Relaxed structures: R-3m AgInO2(01-12) on P42/mnm SnO2(100)

3 cells of AgInO2(01-12) on 4 of SnO2(100), with [01-1-1] along [001]; the film is strained by −2.6% and −3.3% in the plane and +3.4% along its normal. The learned potential PET-MAD placed the film on the substrate, for up to three pairs of terminations. DFT then relaxed up to 6 Å on each side of the interface, with the rest of the substrate held and the rest of the film rigid, and the same atoms of each slab alone.

The interface (27 Ag, 27 In, 118 O and 32 Sn atoms), relaxed in r2SCAN+rVV10:
204
Lattice="6.4097 0 0 0 9.5039 0 0 0 57.6" pbc="T T F"
O 3.204 1.725 6.904
O 6.409 1.725 6.904
O 3.204 6.477 6.904
O 6.409 6.477 6.904
Sn 1.601 2.321 7.938
Sn 4.806 2.321 7.938
Sn 1.601 7.073 7.938
Sn 4.806 7.073 7.938
O 0 3.425 8.798
O 3.205 3.425 8.798
O 0 8.177 8.798
O 3.205 8.177 8.798
O 1.601 0.973 9.456
O 4.806 0.973 9.456
O 1.601 5.725 9.456
O 4.806 5.725 9.456
Sn 3.203 0.005 10.34
Sn 6.408 0.005 10.34
Sn 3.203 4.757 10.34
Sn 6.408 4.757 10.34
O 1.601 3.822 11.248
O 4.806 3.822 11.248
O 1.601 8.574 11.248
O 4.806 8.574 11.248
O 0 1.451 11.799
O 3.205 1.451 11.799
O 0 6.203 11.799
O 3.205 6.203 11.799
Sn 1.602 2.376 12.712
Sn 4.807 2.376 12.712
Sn 1.602 7.128 12.712
Sn 4.807 7.128 12.712
O 0 3.3 13.636
O 3.205 3.3 13.636
O 0 8.052 13.636
O 3.205 8.052 13.636
O 1.602 0.923 14.165
O 4.807 0.923 14.165
O 1.602 5.676 14.165
O 4.807 5.676 14.165
Sn 0 0 15.088
Sn 3.205 0 15.088
Sn 0 4.752 15.088
Sn 3.205 4.752 15.088
O 1.602 3.828 16.012
O 4.807 3.828 16.012
O 1.602 8.58 16.012
O 4.807 8.58 16.012
O 0 1.452 16.541
O 3.205 1.452 16.541
O 0 6.204 16.541
O 3.205 6.204 16.541
Sn 1.602 2.376 17.464
Sn 4.807 2.376 17.464
Sn 1.602 7.128 17.464
Sn 4.807 7.128 17.464
O 0 3.3 18.388
O 3.205 3.3 18.388
O 0 8.052 18.388
O 3.205 8.052 18.388
O 1.602 0.923 18.917
O 4.807 0.923 18.917
O 1.602 5.676 18.917
O 4.807 5.676 18.917
Sn 0 0 19.84
Sn 3.205 0 19.84
Sn 0 4.752 19.84
Sn 3.205 4.752 19.84
O 1.61 8.564 20.693
O 4.8 8.57 20.694
O 1.609 3.809 20.777
O 4.799 3.808 20.773
O 3.203 6.225 21.236
O 6.409 6.171 21.292
O 0.003 1.395 21.398
O 3.199 1.42 21.372
Sn 1.62 7.141 22.145
Sn 4.787 7.154 22.138
Sn 1.625 2.381 22.296
Sn 4.78 2.385 22.283
O 0.005 8.156 22.875
O 3.199 8.158 23.022
O 6.408 3.332 23.101
O 3.201 3.371 23.235
O 4.759 5.832 23.645
O 1.631 5.817 23.672
O 1.621 1.031 23.932
O 4.784 1.044 23.878
Sn 6.392 4.845 24.405
Sn 6.4 9.363 24.441
Sn 3.237 9.31 24.721
Sn 3.217 4.868 24.789
O 1.471 8.33 25.328
O 4.949 8.383 25.362
O 1.442 4.145 25.562
O 4.956 4.247 25.613
O 3.057 6.191 26.518
O 3.139 0.15 26.771
O 3.17 3.136 27.126
Ag 5.025 6.34 27.441
In 1.904 7.884 27.382
In 1.879 4.703 27.62
Ag 5.071 0.065 27.716
In 1.976 1.613 27.704
Ag 5.069 3.097 27.837
O 0.626 6.35 28.175
O 0.705 9.496 28.219
O 0.633 3.123 28.382
O 2.567 7.886 29.505
O 2.539 4.772 29.692
O 2.573 1.546 29.762
Ag 4.509 7.885 30.249
In 1.282 6.342 30.329
Ag 4.524 1.551 30.413
In 1.303 3.159 30.421
Ag 4.495 4.761 30.368
In 1.316 9.459 30.353
O 0.03 7.906 31.038
O 0.057 1.541 31.079
O 0.03 4.761 31.068
O 1.921 3.144 32.487
O 1.921 6.311 32.487
O 1.921 9.479 32.487
Ag 3.853 3.166 33.149
Ag 3.853 6.334 33.149
Ag 3.853 9.502 33.149
In 0.647 1.575 33.155
In 0.647 4.743 33.155
In 0.647 7.911 33.155
O 5.782 0.006 33.824
O 5.782 3.174 33.824
O 5.782 6.342 33.824
O 1.127 1.56 35.297
O 1.127 4.728 35.297
O 1.127 7.895 35.297
Ag 3.059 1.583 35.959
In 6.263 3.159 35.965
Ag 3.059 4.75 35.959
In 6.263 6.327 35.965
Ag 3.059 7.918 35.959
In 6.263 9.495 35.965
O 4.988 1.59 36.634
O 4.988 4.758 36.634
O 4.988 7.926 36.634
O 0.333 3.144 38.107
O 0.333 6.311 38.107
O 0.333 9.479 38.107
In 5.469 1.575 38.775
Ag 2.266 3.166 38.769
In 5.469 4.743 38.775
Ag 2.266 6.334 38.769
In 5.469 7.911 38.775
Ag 2.266 9.502 38.769
O 4.194 0.006 39.444
O 4.194 3.174 39.444
O 4.194 6.342 39.444
O 5.949 1.56 40.918
O 5.949 4.728 40.918
O 5.949 7.895 40.918
Ag 1.472 1.583 41.58
In 4.675 3.159 41.586
Ag 1.472 4.75 41.58
In 4.675 6.327 41.586
Ag 1.472 7.918 41.58
In 4.675 9.495 41.586
O 3.4 1.59 42.255
O 3.4 4.758 42.255
O 3.4 7.926 42.255
O 5.155 3.144 43.728
O 5.155 6.311 43.728
O 5.155 9.479 43.728
In 3.882 1.575 44.396
Ag 0.678 3.166 44.39
In 3.882 4.743 44.396
Ag 0.678 6.334 44.39
In 3.882 7.911 44.396
Ag 0.678 9.502 44.39
O 2.607 0.006 45.065
O 2.607 3.174 45.065
O 2.607 6.342 45.065
O 4.5 1.583 46.478
O 4.5 4.751 46.478
O 4.5 7.919 46.478
Ag 0.048 1.59 47.112
Ag 0.048 4.758 47.112
Ag 0.048 7.926 47.112
In 3.262 3.167 47.198
In 3.262 6.335 47.198
In 3.262 9.503 47.198
O 1.98 1.584 47.825
O 1.98 4.752 47.825
O 1.98 7.92 47.825
O 3.812 0.001 49.35
O 3.812 3.169 49.35
O 3.812 6.337 49.35
Ag 5.835 0.002 49.882
In 2.43 1.583 49.941
Ag 5.835 3.169 49.882
In 2.43 4.751 49.941
Ag 5.835 6.337 49.882
In 2.43 7.919 49.941
O 1.34 0 50.698
O 1.34 3.168 50.698
O 1.34 6.336 50.698

The strained slab of R-3m AgInO2(01-12) alone (27 Ag, 27 In and 54 O atoms), relaxed in r2SCAN+rVV10:
108
Lattice="6.4097 0 0 0 9.5039 0 0 0 38.4" pbc="T T F"
O 3.215 3.165 7.29
O 3.215 6.333 7.29
O 3.215 9.501 7.29
In 2.119 1.581 8.032
In 2.119 4.749 8.032
In 2.119 7.917 8.032
Ag 5.125 3.165 8.108
Ag 5.125 6.333 8.108
Ag 5.125 9.501 8.108
O 0.738 3.165 8.623
O 0.738 6.333 8.623
O 0.738 9.501 8.623
O 2.575 1.581 10.14
O 2.575 4.749 10.14
O 2.575 7.917 10.14
Ag 4.506 1.581 10.845
In 1.296 3.165 10.781
Ag 4.506 4.749 10.845
In 1.296 6.333 10.781
Ag 4.506 7.917 10.845
In 1.296 9.501 10.781
O 0.05 1.581 11.486
O 0.049 4.749 11.486
O 0.05 7.917 11.486
O 1.934 3.157 12.909
O 1.934 6.325 12.909
O 1.934 9.493 12.909
Ag 3.866 0.012 13.572
In 0.66 1.588 13.578
Ag 3.866 3.18 13.572
In 0.66 4.756 13.578
Ag 3.866 6.348 13.572
In 0.66 7.924 13.578
O 5.795 0.02 14.247
O 5.795 3.188 14.247
O 5.795 6.356 14.247
O 1.14 1.573 15.72
O 1.14 4.741 15.72
O 1.14 7.909 15.72
In 6.276 0.004 16.388
Ag 3.072 1.596 16.382
In 6.276 3.172 16.388
Ag 3.072 4.764 16.382
In 6.276 6.34 16.388
Ag 3.072 7.932 16.382
O 5.001 1.604 17.057
O 5.001 4.772 17.057
O 5.001 7.939 17.057
O 0.346 3.157 18.53
O 0.346 6.325 18.53
O 0.346 9.493 18.53
Ag 2.279 0.012 19.192
In 5.482 1.588 19.198
Ag 2.279 3.18 19.192
In 5.482 4.756 19.198
Ag 2.279 6.348 19.192
In 5.482 7.924 19.198
O 4.207 0.02 19.867
O 4.207 3.188 19.867
O 4.207 6.356 19.867
O 5.962 1.573 21.341
O 5.962 4.741 21.341
O 5.962 7.909 21.341
In 4.688 0.004 22.009
Ag 1.485 1.596 22.003
In 4.688 3.172 22.009
Ag 1.485 4.764 22.003
In 4.688 6.34 22.009
Ag 1.485 7.932 22.003
O 3.413 1.604 22.678
O 3.413 4.772 22.678
O 3.413 7.939 22.678
O 5.169 3.157 24.151
O 5.169 6.325 24.151
O 5.169 9.493 24.151
Ag 0.691 0.012 24.813
In 3.895 1.588 24.819
Ag 0.691 3.18 24.813
In 3.895 4.756 24.819
Ag 0.691 6.348 24.813
In 3.895 7.924 24.819
O 2.62 0.02 25.488
O 2.62 3.188 25.488
O 2.62 6.356 25.488
O 4.513 1.597 26.901
O 4.513 4.765 26.901
O 4.513 7.933 26.901
Ag 0.061 1.604 27.535
Ag 0.061 4.772 27.535
Ag 0.061 7.94 27.535
In 3.275 0.013 27.621
In 3.275 3.181 27.621
In 3.275 6.349 27.621
O 1.993 1.598 28.248
O 1.993 4.766 28.248
O 1.993 7.934 28.248
O 3.825 0.014 29.773
O 3.825 3.182 29.773
O 3.825 6.35 29.773
Ag 5.848 0.015 30.305
Ag 5.848 3.183 30.305
Ag 5.848 6.351 30.305
In 2.443 1.597 30.364
In 2.443 4.765 30.364
In 2.443 7.933 30.364
O 1.353 0.014 31.121
O 1.353 3.182 31.121
O 1.353 6.35 31.121
